Relaxed structures: R-3m PtCoO2(01-12) on Fdd2 Ba3P4(110)

4 cells of PtCoO2(01-12) on 1 of Ba3P4(110), with [01-1-1] along [001]; the film is strained by +4.3% and +0.4% in the plane and −1.6% along its normal. The learned potential PET-MAD placed the film on the substrate, for up to three pairs of terminations. DFT then relaxed up to 6 Å on each side of the interface, with the rest of the substrate held and the rest of the film rigid, and the same atoms of each slab alone.

The interface (24 Ba, 20 Co, 40 O, 32 P and 20 Pt atoms), relaxed in r2SCAN+rVV10:
136
Lattice="6.1838 0 0 0 11.7431 0 0 0 48" pbc="T T F"
P 0.297 8.518 7.281
Ba 1.533 5.775 8.005
Ba 0.134 11.534 7.994
P 6.12 2.965 8.907
P 4.807 4.76 8.963
P 1.632 8.858 8.978
Ba 4.671 8.109 9.806
Ba 3.097 2.466 10.157
P 4.7 11.541 10.644
P 6.155 1.508 10.703
P 1.533 7.465 10.828
Ba 1.596 10.559 11.784
Ba 0.042 4.645 11.877
P 0.13 7.81 12.53
P 3.222 3.838 12.998
Ba 3.145 7.019 13.636
Ba 4.691 1.049 13.757
P 4.6 4.169 14.708
P 1.676 0.127 14.756
P 3.054 10.128 14.779
Ba 1.549 3.485 15.638
Ba 0.003 9.356 15.638
P 1.676 6.842 16.521
P 3.054 8.584 16.497
P 4.6 2.8 16.569
Ba 4.691 5.92 17.52
Ba 3.145 11.694 17.64
P 3.222 3.132 18.279
P 0.13 10.903 18.747
Ba 0.053 2.341 19.385
Ba 1.599 8.114 19.506
P 6.146 5.45 20.528
P 4.768 7.192 20.505
P 1.508 11.234 20.457
Ba 3.095 4.678 21.387
Ba 4.641 10.55 21.387
P 6.146 3.906 22.246
P 4.768 2.164 22.27
P 1.508 9.865 22.318
Ba 1.599 1.242 23.269
Ba 0.053 7.016 23.389
P 0.13 10.197 24.028
P 3.156 6.404 24.505
Ba 4.668 3.451 25.153
Ba 3.142 9.623 25.317
P 4.659 6.696 26.066
P 2.942 0.982 26.221
P 1.56 2.677 26.246
Ba 1.695 5.761 27.293
P 4.817 5.263 27.768
Ba 0.346 0.241 28.13
Ba 5.567 8.494 28.524
P 2.455 9.147 28.664
Ba 3.286 2.55 28.873
P 3.423 11.015 29.153
P 3.908 5.835 29.658
O 0.528 10.309 30.427
O 0.651 1.432 30.468
O 0.626 4.322 30.502
O 0.581 7.268 30.475
Co 1.678 8.794 30.92
Co 1.747 5.821 31.028
Co 1.777 11.686 30.99
Co 1.637 2.906 31.12
Pt 4.868 4.267 31.105
Pt 4.774 10.329 31.073
Pt 4.929 1.394 31.165
Pt 4.82 7.327 31.182
O 2.901 1.42 31.568
O 2.847 4.315 31.611
O 2.817 7.358 31.579
O 2.811 10.218 31.591
O 1.196 5.834 32.886
O 1.184 8.779 32.852
O 1.208 11.709 32.884
O 1.224 2.887 32.962
Co 2.364 1.417 33.39
Pt 5.47 2.912 33.42
Co 2.353 4.368 33.407
Pt 5.461 5.848 33.447
Co 2.323 7.322 33.374
Pt 5.437 8.79 33.371
Co 2.329 10.23 33.381
Pt 5.471 11.674 33.45
O 3.506 2.901 33.891
O 3.489 5.849 33.889
O 3.473 8.776 33.877
O 3.498 11.686 33.894
O 1.858 1.429 35.214
O 1.856 4.372 35.224
O 1.852 7.304 35.212
O 1.852 10.238 35.215
Pt 6.09 1.432 35.704
Co 2.998 2.9 35.706
Pt 6.09 4.368 35.704
Co 2.998 5.835 35.706
Pt 6.09 7.303 35.704
Co 2.998 8.771 35.706
Pt 6.09 10.239 35.704
Co 2.998 11.707 35.706
O 4.13 1.431 36.193
O 4.13 4.367 36.193
O 4.13 7.303 36.193
O 4.13 10.239 36.193
O 2.495 2.9 37.513
O 2.495 5.836 37.513
O 2.495 8.771 37.513
O 2.495 11.707 37.513
Co 3.624 1.431 38.016
Pt 0.537 2.898 37.965
Co 3.624 4.367 38.016
Pt 0.537 5.834 37.965
Co 3.624 7.302 38.016
Pt 0.537 8.77 37.965
Co 3.624 10.238 38.016
Pt 0.537 11.706 37.965
O 4.761 2.899 38.471
O 4.761 5.835 38.471
O 4.761 8.77 38.471
O 4.761 11.706 38.471
O 3.152 1.429 39.864
O 3.152 4.365 39.864
O 3.152 7.301 39.864
O 3.152 10.236 39.864
Pt 1.155 1.432 40.215
Pt 1.155 4.367 40.215
Pt 1.155 7.303 40.215
Pt 1.155 10.239 40.215
Co 4.376 2.895 40.271
Co 4.376 5.831 40.271
Co 4.376 8.767 40.271
Co 4.376 11.703 40.271
O 5.447 1.428 40.731
O 5.447 4.364 40.731
O 5.447 7.299 40.731
O 5.447 10.235 40.731

The strained slab of R-3m PtCoO2(01-12) alone (20 Co, 40 O and 20 Pt atoms), relaxed in r2SCAN+rVV10:
80
Lattice="6.1838 0 0 0 11.7431 0 0 0 24" pbc="T T F"
O 0.497 1.447 6.935
O 0.497 4.382 6.935
O 0.497 7.318 6.935
O 0.497 10.254 6.935
Co 1.561 2.914 7.415
Co 1.561 5.85 7.415
Co 1.561 8.786 7.415
Co 1.561 11.722 7.415
Pt 4.788 1.447 7.466
Pt 4.788 4.382 7.466
Pt 4.788 7.318 7.466
Pt 4.788 10.254 7.466
O 2.786 1.447 7.84
O 2.786 4.382 7.84
O 2.786 7.318 7.84
O 2.786 10.254 7.84
O 1.185 2.915 9.225
O 1.185 5.851 9.225
O 1.185 8.786 9.225
O 1.185 11.722 9.225
Co 2.332 1.447 9.677
Pt 5.428 2.915 9.73
Co 2.332 4.383 9.677
Pt 5.428 5.851 9.73
Co 2.332 7.319 9.677
Pt 5.428 8.786 9.73
Co 2.332 10.254 9.677
Pt 5.428 11.722 9.73
O 3.475 2.915 10.185
O 3.475 5.851 10.185
O 3.475 8.786 10.185
O 3.475 11.722 10.185
O 1.841 1.447 11.513
O 1.841 4.383 11.513
O 1.841 7.319 11.513
O 1.841 10.255 11.513
Pt 6.074 1.448 12.001
Co 2.982 2.915 12.002
Pt 6.074 4.383 12.001
Co 2.982 5.851 12.002
Pt 6.074 7.319 12.001
Co 2.982 8.787 12.002
Pt 6.074 10.255 12.001
Co 2.982 11.722 12.002
O 4.114 1.447 12.489
O 4.114 4.383 12.489
O 4.114 7.318 12.489
O 4.114 10.254 12.489
O 2.479 2.915 13.809
O 2.479 5.851 13.809
O 2.479 8.787 13.809
O 2.479 11.723 13.809
Co 3.608 1.446 14.312
Pt 0.521 2.914 14.262
Co 3.608 4.382 14.312
Pt 0.521 5.85 14.262
Co 3.608 7.318 14.312
Pt 0.521 8.785 14.262
Co 3.608 10.254 14.312
Pt 0.521 11.721 14.262
O 4.744 2.914 14.768
O 4.744 5.85 14.768
O 4.744 8.786 14.768
O 4.744 11.722 14.768
O 3.136 1.445 16.161
O 3.136 4.38 16.161
O 3.136 7.316 16.161
O 3.136 10.252 16.161
Pt 1.139 1.447 16.511
Pt 1.139 4.383 16.511
Pt 1.139 7.319 16.511
Pt 1.139 10.254 16.511
Co 4.36 2.911 16.568
Co 4.36 5.846 16.568
Co 4.36 8.782 16.568
Co 4.36 11.718 16.568
O 5.431 1.443 17.028
O 5.431 4.379 17.028
O 5.431 7.315 17.028
O 5.431 10.251 17.028
